Relaxed structures: P-3m1 MgBe2N2(0001) on P-3m1 PtS2(0001)

4 cells of MgBe2N2(0001) on 3 of PtS2(0001), with [2-1-10] along [1-100]; the film is strained by +4.9% and +4.9% in the plane and −1.3% along its normal. The learned potential PET-MAD placed the film on the substrate, for up to three pairs of terminations. DFT then relaxed up to 6 Å on each side of the interface, with the rest of the substrate held and the rest of the film rigid, and the same atoms of each slab alone.

The interface (32 Be, 16 Mg, 32 N, 15 Pt and 30 S atoms), relaxed in r2SCAN+rVV10:
125
Lattice="0 6.1594 0 -5.3342 -3.0797 0 0 0 57.6" pbc="T T F"
S -1.782 1.02 6.936
S -3.56 4.1 6.936
S -0.004 4.1 6.936
Pt -3.56 -0.008 8.173
Pt -1.782 3.072 8.173
Pt -0.004 6.152 8.173
S -3.56 2.048 9.386
S -0.004 2.048 9.386
S -1.782 5.128 9.386
S -3.556 -2.053 12.019
S -1.778 1.027 12.019
S 0 4.106 12.019
Pt -3.556 0 13.245
Pt 0 0 13.245
Pt -1.778 3.08 13.245
S -1.778 -1.027 14.47
S -3.556 2.053 14.47
S 0 2.053 14.47
S -3.556 -2.053 17.113
S -1.778 1.027 17.113
S 0 4.106 17.113
Pt -3.556 0 18.338
Pt 0 0 18.338
Pt -1.778 3.08 18.338
S -1.778 -1.027 19.563
S -3.556 2.053 19.563
S 0 2.053 19.563
S -3.556 -2.053 22.206
S -1.778 1.027 22.206
S 0 4.106 22.206
Pt -3.556 0 23.431
Pt 0 0 23.431
Pt -1.778 3.08 23.431
S -1.778 -1.027 24.657
S -3.556 2.053 24.657
S 0 2.053 24.657
S -1.753 1.064 27.231
S -3.533 4.072 27.231
S -0.039 4.109 27.231
Pt -5.331 -3.078 28.448
Pt -3.553 0.002 28.387
Pt -1.775 3.082 28.498
S -5.262 -1.026 29.681
S -1.808 -0.964 29.681
S -3.589 1.997 29.682
Be -4.45 -1.504 32.225
Be -1.785 0 32.226
Be -4.419 1.556 32.224
Be -1.774 3.097 32.276
N -3.551 0.017 32.593
N -0.91 1.549 32.609
N -3.546 3.122 32.607
N -0.865 4.619 32.608
Mg -5.329 -3.062 34.012
Mg -2.67 -1.52 34.028
Mg -5.323 0.023 34.027
Mg -2.661 1.549 34.028
N -4.442 -1.521 35.41
N -1.774 0.015 35.41
N -4.438 1.558 35.41
N -1.774 3.097 35.411
Be -3.552 0.017 35.897
Be -0.883 1.558 35.893
Be -3.552 3.096 35.893
Be -0.886 4.638 35.893
Be -4.44 -1.522 37.14
Be -1.773 0.018 37.14
Be -4.44 1.557 37.14
Be -1.773 3.097 37.14
N -3.552 0.017 37.627
N -0.885 1.557 37.627
N -3.552 3.097 37.627
N -0.885 4.636 37.627
Mg -5.33 -3.063 39.008
Mg -2.663 -1.523 39.008
Mg -5.33 0.017 39.008
Mg -2.663 1.557 39.008
N -4.44 -1.522 40.389
N -1.773 0.018 40.389
N -4.44 1.558 40.389
N -1.773 3.098 40.389
Be -3.551 0.018 40.876
Be -0.884 1.558 40.876
Be -3.551 3.098 40.876
Be -0.884 4.637 40.876
Be -4.44 -1.522 42.126
Be -1.773 0.018 42.126
Be -4.44 1.557 42.126
Be -1.773 3.097 42.126
N -3.552 0.017 42.614
N -0.885 1.557 42.614
N -3.552 3.097 42.614
N -0.885 4.636 42.614
Mg -5.33 -3.063 43.995
Mg -2.663 -1.523 43.995
Mg -5.33 0.017 43.995
Mg -2.663 1.557 43.995
N -4.44 -1.522 45.376
N -1.773 0.018 45.376
N -4.44 1.558 45.376
N -1.773 3.098 45.376
Be -3.551 0.018 45.863
Be -0.884 1.558 45.863
Be -3.551 3.098 45.863
Be -0.884 4.637 45.863
Be -4.443 -1.522 47.107
Be -1.776 0.018 47.107
Be -4.443 1.557 47.107
Be -1.776 3.097 47.107
N -3.554 0.016 47.588
N -0.887 1.555 47.588
N -3.554 3.095 47.588
N -0.887 4.635 47.588
Mg -5.329 -3.062 48.977
Mg -2.662 -1.522 48.977
Mg -5.329 0.018 48.977
Mg -2.662 1.557 48.977
N -4.442 -1.521 50.418
N -1.775 0.019 50.418
N -4.442 1.559 50.418
N -1.775 3.098 50.418
Be -3.552 0.019 50.751
Be -0.885 1.559 50.751
Be -3.552 3.099 50.751
Be -0.885 4.638 50.751

The strained slab of P-3m1 MgBe2N2(0001) alone (32 Be, 16 Mg and 32 N atoms), relaxed in r2SCAN+rVV10:
80
Lattice="0 6.1594 0 -5.3342 -3.0797 0 0 0 32" pbc="T T F"
Be -4.44 -1.52 6.75
Be -1.773 0.02 6.75
Be -4.44 1.56 6.75
Be -1.773 3.1 6.75
N -3.551 0.02 7.082
N -0.884 1.56 7.082
N -3.551 3.1 7.082
N -0.884 4.64 7.082
Mg -5.329 -3.059 8.521
Mg -2.662 -1.52 8.521
Mg -5.329 0.02 8.521
Mg -2.662 1.56 8.521
N -4.44 -1.519 9.905
N -1.773 0.02 9.905
N -4.44 1.56 9.905
N -1.773 3.1 9.905
Be -3.551 0.02 10.392
Be -0.884 1.56 10.392
Be -3.551 3.1 10.392
Be -0.884 4.64 10.392
Be -4.439 -1.519 11.636
Be -1.772 0.021 11.636
Be -4.439 1.561 11.636
Be -1.772 3.1 11.636
N -3.552 0.02 12.123
N -0.885 1.56 12.123
N -3.552 3.1 12.123
N -0.885 4.64 12.123
Mg -5.329 -3.059 13.504
Mg -2.662 -1.52 13.504
Mg -5.329 0.02 13.504
Mg -2.662 1.56 13.504
N -4.439 -1.519 14.886
N -1.772 0.021 14.886
N -4.439 1.561 14.886
N -1.772 3.101 14.886
Be -3.551 0.021 15.373
Be -0.884 1.561 15.373
Be -3.551 3.101 15.373
Be -0.884 4.641 15.373
Be -4.439 -1.519 16.623
Be -1.772 0.021 16.623
Be -4.439 1.561 16.623
Be -1.772 3.1 16.623
N -3.552 0.02 17.11
N -0.885 1.56 17.11
N -3.552 3.1 17.11
N -0.885 4.64 17.11
Mg -5.329 -3.059 18.491
Mg -2.662 -1.52 18.491
Mg -5.329 0.02 18.491
Mg -2.662 1.56 18.491
N -4.439 -1.519 19.873
N -1.772 0.021 19.873
N -4.439 1.561 19.873
N -1.772 3.101 19.873
Be -3.551 0.021 20.36
Be -0.884 1.561 20.36
Be -3.551 3.101 20.36
Be -0.884 4.641 20.36
Be -4.442 -1.519 21.604
Be -1.775 0.021 21.604
Be -4.442 1.561 21.604
Be -1.775 3.1 21.604
N -3.554 0.019 22.084
N -0.887 1.558 22.084
N -3.554 3.098 22.084
N -0.887 4.638 22.084
Mg -5.329 -3.059 23.473
Mg -2.661 -1.519 23.473
Mg -5.329 0.021 23.473
Mg -2.661 1.561 23.473
N -4.442 -1.518 24.915
N -1.774 0.022 24.915
N -4.442 1.562 24.915
N -1.774 3.101 24.915
Be -3.551 0.022 25.247
Be -0.884 1.562 25.247
Be -3.551 3.102 25.247
Be -0.884 4.642 25.247
